Relaxed structures from a DFT study of interstitial F at the coincidence interface of Si-terminated CoSi2(111) with Ta-terminated WC-type TaN(0001)

They can include metastable forms and reference structures, such as a clean host or a free molecule. Learned potentials proposed many of the starting structures, and made any amorphous part.

A slab (Co35FN36Si70Ta48), relaxed in r2SCAN with the first 45 atoms held:
190
Lattice="9.3964 3.255 0 -7.5171 6.51 0 0 0 37.41" pbc="T T F"
N -0.974 2.744 13.722
N -3.788 3.32 13.722
N 6.529 3.841 13.749
N 0.934 4.908 13.749
N -1.882 5.469 13.722
N -4.71 6.039 13.749
N -0.03 0.044 13.817
N 4.682 1.687 13.768
N 1.865 2.205 13.768
N 3.722 4.386 13.768
N 2.799 7.108 13.817
N -0.016 7.635 13.817
Ta -1.312 1.146 15.223
Ta 0.571 3.227 15.17
Ta -2.215 3.844 15.227
Ta -5.002 4.412 15.223
Ta 5.255 4.995 15.17
Ta -0.329 5.974 15.223
Ta -3.073 6.565 15.17
Ta 1.574 0.55 15.258
Ta 6.261 2.263 15.258
Ta 3.423 2.759 15.314
Ta 2.434 5.465 15.258
Ta 1.544 8.184 15.473
Si -0.207 0.553 17.38
Si 5.188 3.728 17.352
Si 1.702 3.803 17.352
Si 3.328 7.006 17.38
Si -0.368 7.228 17.38
Si -4.138 7.257 17.352
Si -2.215 3.844 17.686
Co -0.345 2.753 17.779
Co 7.234 2.831 17.846
Co -5.937 5.933 17.846
Co -2.204 6.009 17.779
Co 1.456 6.023 17.846
Co 5.302 6.026 17.779
Co 3.423 2.759 18.279
Si 1.526 1.652 18.813
Si -0.294 4.922 18.784
Si 7.155 4.897 18.784
Si -4.108 4.968 18.784
Si 3.413 4.956 18.813
Si -2.187 8.18 18.813
Si 1.544 8.184 18.778
Ta 1.543 0.589 6.506
Ta -1.275 1.131 6.505
Ta 6.243 2.217 6.506
Ta 3.423 2.76 6.504
Ta 0.605 3.302 6.503
Ta -2.215 3.845 6.5
Ta -5.035 4.388 6.505
Ta 5.302 4.929 6.503
Ta 2.483 5.473 6.506
Ta -0.335 6.016 6.505
Ta -3.155 6.558 6.503
Ta 1.544 8.185 6.511
N -0.022 0.045 7.985
N 4.677 1.676 7.98
N 1.858 2.216 7.98
N -0.962 2.758 7.977
N -3.782 3.303 7.977
N 6.555 3.844 7.98
N 3.735 4.387 7.98
N 0.918 4.93 7.98
N -1.9 5.473 7.977
N -4.721 6.015 7.98
N 2.795 7.101 7.985
N -0.02 7.643 7.985
Ta 1.543 0.589 9.412
Ta -1.275 1.13 9.409
Ta 6.243 2.216 9.412
Ta 3.423 2.759 9.41
Ta 0.605 3.301 9.405
Ta -2.215 3.844 9.401
Ta -5.036 4.388 9.409
Ta 5.301 4.929 9.405
Ta 2.483 5.473 9.412
Ta -0.334 6.016 9.409
Ta -3.154 6.558 9.405
Ta 1.544 8.184 9.424
N -0.024 0.041 10.88
N 4.678 1.679 10.866
N 1.86 2.213 10.866
N -0.964 2.755 10.858
N -3.784 3.306 10.857
N 6.554 3.842 10.863
N 3.732 4.386 10.866
N 0.92 4.93 10.862
N -1.896 5.473 10.858
N -4.722 6.017 10.863
N 2.793 7.104 10.88
N -0.017 7.643 10.88
Ta 1.541 0.589 12.331
Ta -1.28 1.123 12.32
Ta 6.244 2.214 12.331
Ta 3.423 2.759 12.331
Ta 0.607 3.297 12.304
Ta -2.215 3.844 12.299
Ta -5.039 4.396 12.32
Ta 5.297 4.929 12.304
Ta 2.485 5.475 12.331
Ta -0.325 6.014 12.321
Ta -3.152 6.562 12.304
Ta 1.544 8.184 12.376
Si -0.341 2.75 20.259
Si 7.189 2.763 20.269
Si -5.972 6.006 20.268
Si -2.203 6.016 20.259
Si 1.536 6.018 20.269
Si 5.296 6.024 20.26
Si 3.423 2.76 20.471
Co -4.086 4.933 21.034
Co -0.337 4.92 21.031
Co 7.175 4.935 21.033
Co 1.544 8.184 21.036
Co 1.508 1.654 21.072
Co 3.422 4.97 21.073
Co -2.18 8.166 21.069
Si -0.363 0.577 21.846
Si -2.214 3.844 21.837
Si 1.535 3.847 21.846
Si 5.309 3.849 21.847
Si -4.091 7.092 21.845
Si 3.427 7.128 21.847
Si -0.312 7.081 21.852
Si 1.54 1.671 23.379
Si -4.092 4.931 23.356
Si -0.335 4.928 23.35
Si 3.425 4.934 23.38
Si 7.181 4.932 23.355
Si -2.206 8.181 23.374
Si 1.544 8.182 23.356
Co -0.345 0.585 24.139
Co -2.216 3.846 24.133
Co 1.544 3.845 24.138
Co 5.308 3.843 24.14
Co -4.09 7.098 24.137
Co -0.328 7.091 24.141
Co 3.425 7.104 24.141
Si -0.339 2.757 24.879
Si 3.424 2.759 24.887
Si 7.18 2.751 24.893
Si -5.975 6.016 24.884
Si -2.212 6.011 24.888
Si 1.547 6.012 24.893
Si 5.303 6.014 24.888
Si -0.334 0.58 26.44
Si -2.214 3.838 26.439
Si 1.542 3.841 26.438
Si 5.303 3.841 26.441
Si -4.09 7.1 26.437
Si -0.331 7.092 26.438
Si 3.429 7.098 26.443
Co -0.336 2.747 27.184
Co 3.421 2.76 27.19
Co 7.182 2.752 27.201
Co -5.965 6.013 27.187
Co -2.213 6.008 27.198
Co 1.55 6.01 27.201
Co 5.304 6.01 27.199
Si -0.33 4.924 27.942
Si -2.212 8.176 27.947
Si 1.546 8.177 27.947
Si 1.547 1.67 27.965
Si -4.091 4.925 27.969
Si 3.427 4.923 27.976
Si 7.183 4.921 27.969
Si -0.333 2.74 29.482
Si 7.182 2.75 29.52
Si 3.413 2.761 29.485
Si -5.96 6.018 29.484
Si -2.209 6.012 29.518
Si 1.544 6.012 29.52
Si 5.303 6.009 29.502
Co -0.332 4.911 30.204
Co -2.224 8.181 30.209
Co 1.555 8.187 30.208
Co 1.545 1.669 30.253
Co -4.093 4.922 30.257
Co 3.427 4.923 30.265
Co 7.184 4.925 30.256
Si -0.329 0.582 30.893
Si -2.205 3.841 30.888
Si 1.541 3.836 30.894
Si 5.303 3.831 30.893
Si -4.095 7.099 30.893
Si 3.42 7.1 30.894
Si -0.333 7.092 30.978
F -0.332 7.091 32.585
